Relaxed crystal structures

TlMoCl6 (R-3m), relaxed in r2SCAN+U+rVV10:
{"group": "R-3m", "cell": {"a": 9.298, "c": 8.413}, "sites": [["Tl", "3a", 0, 0, 0], ["Mo", "3b", 0, 0, 0.5], ["Cl", "18h", 0.1184, 0.8816, 0.6605]]}

MoCl3 (Pm-3m), relaxed in r2SCAN+U+rVV10:
{"group": "Pm-3m", "cell": {"a": 4.906}, "sites": [["Mo", "1a", 0, 0, 0], ["Cl", "3d", 0.5, 0, 0]]}

TlMoCl4 (Cmcm), relaxed in r2SCAN+U+rVV10:
{"group": "Cmcm", "cell": {"a": 5.014, "b": 14.111, "c": 9.452}, "sites": [["Mo", "4a", 0, 0, 0], ["Cl", "4b", 0, 0.5, 0], ["Cl", "4c", 0, 0.9445, 0.25], ["Cl", "8f", 0, 0.1676, 0.0564], ["Tl", "4c", 0, 0.7102, 0.25]]}

TlMoCl3 (P21/m), relaxed in r2SCAN+U+rVV10:
{"group": "P2_1/m", "cell": {"a": 6.802, "b": 6.089, "c": 7.347, "beta": 115.48}, "sites": [["Tl", "2e", 0.3107, 0.25, 0.6051], ["Mo", "2a", 0, 0, 0], ["Cl", "2e", 0.3228, 0.25, 0.0973], ["Cl", "2e", 0.7574, 0.25, 0.6102], ["Cl", "2e", 0.8608, 0.25, 0.1891]]}

Tl3MoCl5 (Cmcm), relaxed in r2SCAN+U+rVV10:
{"group": "Cmcm", "cell": {"a": 15.361, "b": 9.303, "c": 7.043}, "sites": [["Mo", "4a", 0, 0, 0], ["Cl", "4c", 0, 0.2583, 0.25], ["Cl", "8g", 0.1092, 0.9181, 0.25], ["Cl", "8e", 0.3338, 0, 0], ["Tl", "4c", 0, 0.5879, 0.25], ["Tl", "8g", 0.202, 0.2511, 0.25]]}

Tl3MoCl5 (Cmme), relaxed in r2SCAN+U+rVV10:
{"group": "Cmme", "cell": {"a": 6.533, "b": 16.51, "c": 9.355}, "sites": [["Mo", "4c", 0, 0, 0], ["Cl", "8m", 0, 0.1404, 0.9004], ["Cl", "8m", 0, 0.0617, 0.2428], ["Cl", "4f", 0.25, 0.25, 0.5], ["Tl", "4g", 0, 0.25, 0.1818], ["Tl", "8m", 0, 0.8952, 0.4045]]}

Tl2MoCl5 (I4/mcm), relaxed in r2SCAN+U+rVV10:
{"group": "I4/mcm", "cell": {"a": 11.474, "c": 6.644}, "sites": [["Mo", "4c", 0, 0, 0], ["Cl", "16k", 0.0732, 0.195, 0], ["Cl", "4b", 0, 0.5, 0.25], ["Tl", "8h", 0.851, 0.351, 0]]}

Tl3MoCl5 (P21/m), relaxed in r2SCAN+U+rVV10:
{"group": "P2_1/m", "cell": {"a": 8.352, "b": 7.608, "c": 8.284, "beta": 90.87}, "sites": [["Mo", "2a", 0, 0, 0], ["Cl", "4f", 0.282, 0.0014, 0.097], ["Cl", "4f", 0.9087, 0.0061, 0.2828], ["Cl", "2d", 0.5, 0, 0.5], ["Tl", "2e", 0.2134, 0.25, 0.4356], ["Tl", "2e", 0.7715, 0.25, 0.6098], ["Tl", "2e", 0.594, 0.25, 0.1848]]}

Tl3MoCl5 (Aem2), relaxed in r2SCAN+U+rVV10:
{"group": "Aem2", "cell": {"a": 9.214, "b": 16.366, "c": 6.919}, "sites": [["Tl", "4c", 0.18, 0.25, 0], ["Tl", "8d", 0.4094, 0.1054, 0.4963], ["Mo", "4a", 0, 0, 0.3767], ["Cl", "4c", 0.4942, 0.25, 0.2402], ["Cl", "8d", 0.104, 0.1402, 0.3814], ["Cl", "8d", 0.2452, 0.062, 0.8824]]}

Tl3MoCl5 (C2), relaxed in r2SCAN:
{"group": "C2", "cell": {"a": 16.227, "b": 7.38, "c": 9.116, "beta": 89.31}, "sites": [["Mo", "2a", 0, 0.472, 0], ["Mo", "2a", 0, 0.7657, 0], ["Tl", "4c", 0.2454, 0.0096, 0.1791], ["Tl", "4c", 0.1067, 0.4961, 0.4145], ["Tl", "4c", 0.8928, 1.0081, 0.3982], ["Cl", "4c", 0.255, 0.2502, 0.4977], ["Cl", "4c", 0.137, 0.3981, 0.0998], ["Cl", "4c", 0.8627, 0.8453, 0.1], ["Cl", "4c", 0.0556, 0.8446, 0.2432], ["Cl", "4c", 0.9373, 0.3941, 0.2386]]}

Tl3MoCl5 (Pc), relaxed in r2SCAN+U+rVV10:
{"group": "Pc", "cell": {"a": 8.163, "b": 8.707, "c": 7.609, "beta": 108.47}, "sites": [["Tl", "2a", 0, 0.0465, 0], ["Tl", "2a", 0.3168, 0.3048, 0.5857], ["Tl", "2a", 0.5386, 0.1887, 0.1748], ["Mo", "2a", 0.8435, 0.4374, 0.6907], ["Cl", "2a", 0.1304, 0.361, 0.9095], ["Cl", "2a", 0.3125, 0.0022, 0.3424], ["Cl", "2a", 0.5819, 0.4842, 0.9278], ["Cl", "2a", 0.7216, 0.1696, 0.6403], ["Cl", "2a", 0.9329, 0.2906, 0.274]]}

Tl3MoCl5 (C2), relaxed in r2SCAN+U+rVV10:
{"group": "C2", "cell": {"a": 16.353, "b": 6.944, "c": 9.204, "beta": 89.92}, "sites": [["Mo", "2a", 0, 0.46, 0], ["Mo", "2a", 0, 0.9183, 0], ["Tl", "4c", 0.2491, 0.0635, 0.1801], ["Tl", "4c", 0.1054, 0.5574, 0.4104], ["Tl", "4c", 0.8945, 0.0617, 0.4086], ["Cl", "4c", 0.2513, 0.3037, 0.4951], ["Cl", "4c", 0.1403, 0.4488, 0.1037], ["Cl", "4c", 0.86, 0.9388, 0.1042], ["Cl", "4c", 0.0612, 0.9393, 0.2457], ["Cl", "4c", 0.9373, 0.4495, 0.2448]]}
